Relaxed structures: Pm-3n V3Sn(100) on Fm-3m RbI(100)

1 cell of V3Sn(100) on 1 of RbI(100), with [001] along [011]; the film is strained by +5.0% and +5.0% in the plane and −3.7% along its normal. The learned potential PET-MAD placed the film on the substrate, for up to three pairs of terminations. DFT then relaxed up to 6 Å on each side of the interface, with the rest of the substrate held and the rest of the film rigid, and the same atoms of each slab alone.

The interface (5 I, 5 Rb, 5 Sn and 15 V atoms), relaxed in r2SCAN+rVV10:
30
Lattice="5.1726 0 0 0 5.1726 0 0 0 43.2" pbc="T T F"
Rb 0.001 0.005 7.623
I 2.586 2.59 7.598
I 5.168 0.002 11.269
Rb 2.597 2.596 11.261
Rb 0 0 14.926
I 2.586 2.586 14.926
Rb 2.566 2.585 18.524
I 5.151 5.171 18.618
I 2.506 2.587 22.088
Rb 5.111 0.001 22.394
V 2.353 2.589 24.899
Sn 3.122 0.002 25.745
V 0.525 1.298 26.06
V 0.526 3.88 26.061
V 2.834 2.588 27.103
V 1.513 0.002 28.152
V 4.257 0.002 28.375
Sn 0.285 2.588 28.387
V 2.901 2.587 29.495
Sn 2.703 0 30.676
V 0.115 1.206 30.673
V 0.113 3.968 30.674
V 2.718 2.589 31.949
V 4.025 0.003 33.041
Sn 0.132 2.588 33.039
V 1.413 0.006 33.054
V 2.716 2.587 34.164
V 0.147 0.952 35.225
V 0.145 4.22 35.229
Sn 2.73 0.004 35.632

The strained slab of Pm-3n V3Sn(100) alone (5 Sn and 15 V atoms), relaxed in r2SCAN+rVV10:
20
Lattice="5.1726 0 0 0 5.1726 0 0 0 24" pbc="T T F"
V 2.536 2.591 6.667
Sn 3.183 0.004 7.366
V 0.556 1.283 7.724
V 0.557 3.898 7.723
V 2.885 2.591 8.699
V 1.545 0.004 9.774
V 4.318 0.004 10.008
Sn 0.361 2.59 10.038
V 2.977 2.59 11.161
Sn 2.714 0.003 12.311
V 0.125 1.208 12.308
V 0.124 3.97 12.309
V 2.729 2.592 13.584
V 1.424 0.008 14.689
V 4.036 0.006 14.675
Sn 0.142 2.59 14.673
V 2.727 2.59 15.799
V 0.157 0.954 16.86
V 0.155 4.223 16.864
Sn 2.741 0.006 17.266

The interface (5 I, 5 Rb, 5 Sn and 15 V atoms), relaxed in r2SCAN+rVV10:
30
Lattice="5.1726 0 0 0 5.1726 0 0 0 43.2" pbc="T T F"
Rb 0.001 0.005 7.476
I 2.586 2.59 7.451
I 5.168 0.002 11.122
Rb 2.597 2.596 11.114
Rb 0 0 14.779
I 2.586 2.586 14.779
I 0.051 5.136 18.357
Rb 2.638 2.549 18.546
Rb 0.096 5.11 21.885
I 2.687 2.523 22.508
Sn 0.129 5.073 25.192
V 1.215 2.491 25.411
V 4.212 2.49 25.417
V 2.714 0.07 26.49
V 0.123 1.409 27.52
Sn 2.709 2.653 27.656
V 0.122 3.832 27.693
V 2.713 0.069 28.776
Sn 0.127 0.148 29.991
V 1.331 2.739 29.993
V 4.095 2.734 29.992
V 2.713 0.138 31.156
Sn 2.707 2.725 32.268
V 0.12 1.535 32.434
V 0.118 3.924 32.432
V 2.715 0.141 33.613
V 1.379 2.731 34.562
V 4.051 2.732 34.555
Sn 0.128 0.144 34.903
V 2.715 0.123 35.578

The strained slab of Pm-3n V3Sn(100) alone (5 Sn and 15 V atoms), relaxed in r2SCAN+rVV10:
20
Lattice="5.1726 0 0 0 5.1726 0 0 0 24" pbc="T T F"
Sn 0.158 0.182 6.686
V 1.153 2.768 7.154
V 4.335 2.769 7.154
V 2.745 0.195 8.102
V 0.157 1.499 9.248
V 0.157 4.056 9.259
Sn 2.743 2.78 9.353
V 2.745 0.193 10.449
Sn 0.158 0.2 11.682
V 1.362 2.791 11.684
V 4.127 2.786 11.684
V 2.745 0.19 12.848
Sn 2.739 2.777 13.96
V 0.151 1.587 14.126
V 0.15 3.975 14.124
V 2.747 0.193 15.305
V 4.083 2.784 16.246
V 1.41 2.783 16.254
Sn 0.16 0.196 16.595
V 2.746 0.175 17.27
